Relaxed structures: P-3m1 HfSe2(0001) on R-3m BaTiF6(11-20)

8 cells of HfSe2(0001) on 3 of BaTiF6(11-20), with [11-20] along [0001]; the film is strained by −2.2% and −4.4% in the plane and +2.6% along its normal. The learned potential PET-MAD placed the film on the substrate, for up to three pairs of terminations. DFT then relaxed up to 6 Å on each side of the interface, with the rest of the substrate held and the rest of the film rigid, and the same atoms of each slab alone.

The interface (15 Ba, 90 F, 32 Hf, 64 Se and 15 Ti atoms), relaxed in r2SCAN+rVV10:
216
Lattice="3.5257 6.2508 0 -11.082 6.2508 0 0 0 56" pbc="T T F"
F 0.609 2.34 6.815
F -6.825 3.907 6.807
F -1.955 3.907 6.807
F -5.604 8.591 6.815
F -0.735 8.591 6.815
F -8.168 10.158 6.807
F -2.24 1.442 8.014
Ti -3.104 3.125 8.002
F -3.97 4.807 8.02
F 0.899 4.808 8.02
F -8.453 7.693 8.014
F -3.584 7.693 8.014
Ti -9.317 9.376 8.002
Ti -4.447 9.376 8.002
F -5.314 11.058 8.02
Ba -11.08 6.251 8.218
Ba -6.211 6.252 8.218
Ba -1.342 6.252 8.218
F -4.253 2.492 9.383
F 0.617 2.492 9.383
F -1.95 3.761 9.376
F -5.596 8.743 9.383
F -8.163 10.012 9.376
F -3.294 10.012 9.376
F -9.845 5.633 10.523
F -4.976 5.633 10.523
F -0.107 5.633 10.523
F -7.453 6.868 10.52
F -2.584 6.868 10.52
F 2.286 6.868 10.52
Ba -5.541 3.125 11.81
Ba -0.672 3.125 11.81
F -7.902 4.532 11.81
F -3.033 4.532 11.81
F 1.837 4.532 11.81
Ti -8.647 6.251 11.81
Ti -3.778 6.251 11.81
Ti 1.091 6.251 11.81
F -9.393 7.97 11.81
F -4.524 7.97 11.81
F 0.346 7.97 11.81
Ba -6.885 9.376 11.81
F -9.854 5.633 13.104
F -4.984 5.633 13.104
F -0.115 5.633 13.104
F -7.441 6.869 13.104
F -2.572 6.869 13.104
F 2.297 6.869 13.104
F -4.313 2.507 14.19
F 0.557 2.507 14.19
F -1.9 3.744 14.19
F -5.656 8.758 14.19
F -8.113 9.994 14.19
F -3.244 9.994 14.19
Ba 0 0 15.483
F -2.361 1.406 15.483
Ti -3.106 3.125 15.483
Ti 1.763 3.125 15.483
F -3.852 4.844 15.483
F 1.017 4.844 15.483
Ba -6.213 6.251 15.483
Ba -1.343 6.251 15.483
F -8.574 7.657 15.483
F -3.704 7.657 15.483
Ti -4.45 9.376 15.483
F -5.195 11.095 15.483
F -4.313 2.507 16.777
F 0.557 2.507 16.777
F -1.9 3.744 16.777
F -5.656 8.758 16.777
F -8.113 9.994 16.777
F -3.244 9.994 16.777
F -9.854 5.633 17.863
F -4.984 5.633 17.863
F -0.115 5.633 17.863
F -7.441 6.869 17.863
F -2.572 6.869 17.863
F 2.297 6.869 17.863
Ti -8.653 6.254 19.132
Ti -3.781 6.255 19.135
Ti 1.091 6.254 19.134
F -9.4 7.963 19.146
F -4.523 7.964 19.127
F 0.345 7.964 19.149
Ba -0.674 3.13 19.216
F -7.895 4.55 19.162
F -3.031 4.547 19.154
F 1.84 4.546 19.158
Ba -6.885 9.374 19.212
Ba -2.013 9.373 19.213
F -9.853 5.632 20.438
F -4.985 5.631 20.438
F -0.111 5.638 20.438
F -2.591 6.882 20.447
F 2.28 6.877 20.447
F -7.471 6.881 20.451
F -5.571 8.678 21.52
F -4.221 2.471 21.576
F 0.62 2.484 21.567
F -1.971 3.809 21.561
F -8.161 9.984 21.586
F -3.296 9.973 21.593
Ba -6.274 6.193 22.739
Ba -1.317 6.275 22.75
Ba -7.553 12.492 22.753
F -2.189 1.489 22.947
Ti -3.089 3.149 22.945
F -4.026 4.781 22.937
F 0.923 4.82 22.927
Ti -4.476 9.315 22.932
F -5.332 11.004 22.914
Ti 1.752 3.121 22.955
F -8.507 7.666 22.971
F -3.585 7.657 22.967
F -5.713 8.514 24.034
F 0.546 2.378 24.124
F -1.94 4 24.105
F -0.691 8.579 24.141
F -8.151 10.142 24.132
F -3.354 10.086 24.161
Se -3.618 5.934 26.849
Se 0.042 5.926 26.843
Se -1.72 2.793 26.876
Se -7.26 5.934 26.875
Se -9.136 9.054 26.905
Se -5.497 9.077 26.919
Se -1.866 9.069 26.891
Se -7.378 12.176 26.868
Hf -3.558 3.835 28.468
Hf 0.091 3.831 28.471
Hf -9.097 6.974 28.498
Hf -5.444 6.977 28.488
Hf -1.798 6.971 28.468
Hf 1.854 6.965 28.478
Hf -7.334 10.091 28.514
Hf -3.679 10.095 28.517
Se 0.136 1.75 30.093
Se -5.38 4.888 30.1
Se -1.745 4.88 30.077
Se 1.894 4.885 30.095
Se -7.281 7.998 30.111
Se -3.623 7.994 30.102
Se 0.016 7.997 30.081
Se -5.522 11.144 30.118
Se -1.686 2.76 33.177
Se -7.227 5.886 33.177
Se -3.575 5.886 33.177
Se 0.077 5.886 33.177
Se -9.116 9.011 33.177
Se -5.464 9.011 33.177
Se -1.812 9.011 33.177
Se -7.353 12.136 33.177
Hf -3.523 3.796 34.785
Hf 0.129 3.796 34.785
Hf -9.064 6.921 34.785
Hf -5.412 6.921 34.785
Hf -1.76 6.921 34.785
Hf 1.892 6.921 34.785
Hf -7.301 10.046 34.785
Hf -3.649 10.046 34.785
Se 0.181 1.707 36.393
Se -5.36 4.833 36.393
Se -1.708 4.833 36.393
Se 1.944 4.833 36.393
Se -7.249 7.958 36.393
Se -3.597 7.958 36.393
Se 0.055 7.958 36.393
Se -5.486 11.084 36.393
Se -1.686 2.76 39.529
Se -7.227 5.886 39.529
Se -3.575 5.886 39.529
Se 0.077 5.886 39.529
Se -9.116 9.011 39.529
Se -5.464 9.011 39.529
Se -1.812 9.011 39.529
Se -7.353 12.136 39.529
Hf -3.523 3.796 41.137
Hf 0.129 3.796 41.137
Hf -9.064 6.921 41.137
Hf -5.412 6.921 41.137
Hf -1.76 6.921 41.137
Hf 1.892 6.921 41.137
Hf -7.301 10.046 41.137
Hf -3.649 10.046 41.137
Se 0.181 1.707 42.745
Se -5.36 4.833 42.745
Se -1.708 4.833 42.745
Se 1.944 4.833 42.745
Se -7.249 7.958 42.745
Se -3.597 7.958 42.745
Se 0.055 7.958 42.745
Se -5.486 11.084 42.745
Se -1.661 2.748 45.911
Se -7.202 5.873 45.911
Se -3.55 5.873 45.911
Se 0.102 5.873 45.911
Se -9.091 8.999 45.911
Se -5.439 8.999 45.911
Se -1.788 8.999 45.911
Se -7.329 12.124 45.911
Hf -3.5 3.774 47.516
Hf 0.152 3.774 47.516
Hf -9.041 6.899 47.516
Hf -5.389 6.899 47.516
Hf -1.737 6.899 47.516
Hf 1.915 6.899 47.516
Hf -7.278 10.025 47.516
Hf -3.626 10.025 47.516
Se 0.21 1.692 49.122
Se -5.331 4.817 49.122
Se -1.68 4.817 49.122
Se 1.972 4.817 49.122
Se -7.221 7.943 49.122
Se -3.568 7.943 49.122
Se 0.083 7.943 49.122
Se -5.458 11.068 49.122

The strained slab of P-3m1 HfSe2(0001) alone (32 Hf and 64 Se atoms), relaxed in r2SCAN+rVV10:
96
Lattice="3.5257 6.2508 0 -11.082 6.2508 0 0 0 35.84" pbc="T T F"
Se -1.744 2.744 6.777
Se -7.284 5.869 6.777
Se -3.633 5.869 6.777
Se 0.019 5.869 6.777
Se -9.173 8.995 6.777
Se -5.521 8.995 6.777
Se -1.87 8.995 6.777
Se -7.411 12.12 6.777
Hf -3.581 3.78 8.388
Hf 0.072 3.78 8.388
Hf -9.122 6.905 8.388
Hf -5.47 6.906 8.388
Hf -1.818 6.905 8.388
Hf 1.834 6.906 8.388
Hf -7.359 10.031 8.388
Hf -3.707 10.031 8.389
Se 0.123 1.691 9.998
Se -5.418 4.817 9.999
Se -1.766 4.817 9.999
Se 1.886 4.817 9.999
Se -7.308 7.943 9.999
Se -3.655 7.942 9.999
Se -0.004 7.942 9.999
Se -5.545 11.068 9.999
Se -1.703 2.725 13.139
Se -7.244 5.85 13.139
Se -3.592 5.85 13.139
Se 0.06 5.85 13.139
Se -9.133 8.976 13.139
Se -5.481 8.976 13.139
Se -1.829 8.976 13.139
Se -7.37 12.101 13.139
Hf -3.539 3.76 14.747
Hf 0.113 3.76 14.747
Hf -9.08 6.886 14.747
Hf -5.429 6.886 14.747
Hf -1.776 6.886 14.747
Hf 1.875 6.886 14.747
Hf -7.318 10.011 14.747
Hf -3.666 10.011 14.747
Se 0.164 1.672 16.355
Se -5.377 4.798 16.355
Se -1.725 4.798 16.355
Se 1.927 4.798 16.355
Se -7.266 7.923 16.355
Se -3.614 7.923 16.355
Se 0.038 7.923 16.355
Se -5.503 11.048 16.355
Se -1.703 2.725 19.491
Se -7.244 5.85 19.491
Se -3.592 5.85 19.491
Se 0.06 5.85 19.491
Se -9.133 8.976 19.491
Se -5.481 8.976 19.491
Se -1.829 8.976 19.491
Se -7.37 12.101 19.491
Hf -3.539 3.76 21.099
Hf 0.113 3.76 21.099
Hf -9.08 6.886 21.099
Hf -5.429 6.886 21.099
Hf -1.776 6.886 21.099
Hf 1.875 6.886 21.099
Hf -7.318 10.011 21.099
Hf -3.666 10.011 21.099
Se 0.164 1.672 22.707
Se -5.377 4.798 22.707
Se -1.725 4.798 22.707
Se 1.927 4.798 22.707
Se -7.266 7.923 22.707
Se -3.614 7.923 22.707
Se 0.038 7.923 22.707
Se -5.503 11.048 22.707
Se -1.678 2.712 25.873
Se -7.219 5.838 25.873
Se -3.567 5.838 25.873
Se 0.085 5.838 25.873
Se -9.108 8.963 25.873
Se -5.456 8.963 25.873
Se -1.804 8.963 25.873
Se -7.345 12.089 25.873
Hf -3.517 3.739 27.478
Hf 0.135 3.739 27.478
Hf -9.058 6.864 27.478
Hf -5.406 6.864 27.478
Hf -1.754 6.864 27.478
Hf 1.898 6.864 27.478
Hf -7.295 9.989 27.478
Hf -3.643 9.989 27.478
Se 0.193 1.657 29.084
Se -5.348 4.782 29.084
Se -1.696 4.782 29.084
Se 1.956 4.782 29.084
Se -7.237 7.907 29.084
Se -3.585 7.907 29.084
Se 0.067 7.907 29.084
Se -5.474 11.033 29.084
